Relaxed surfaces of Tc3Zr4SbBa (P4/nmm)

Miller indices refer to the conventional cell with roughly a = 4.6 Å, c = 18.9 Å. A slab's termination, or an adsorbate's site, needn't be the most stable one. Unless it was free, the lattice is the bulk crystal's, which may come from another functional.

A (001) slab (2 Ba, 2 Sb, 6 Tc and 8 Zr atoms), relaxed in r2SCAN:
18
Lattice="4.661 0 0 0 4.661 0 0 0 31.9728" pbc="T T F"
Ba 3.496 3.496 7.887
Sb 1.165 1.165 9.01
Zr 3.496 1.165 11.17
Zr 1.165 3.496 11.17
Tc 3.496 3.496 12.629
Tc 1.165 1.165 12.676
Zr 3.496 1.165 14.366
Zr 1.165 3.496 14.366
Tc 1.165 1.165 15.981
Tc 3.496 3.496 15.991
Zr 3.496 1.165 17.607
Zr 1.165 3.496 17.607
Tc 1.165 1.165 19.344
Tc 3.496 3.496 19.296
Zr 3.496 1.165 20.803
Zr 1.165 3.496 20.803
Sb 3.496 3.496 22.963
Ba 1.165 1.165 24.086
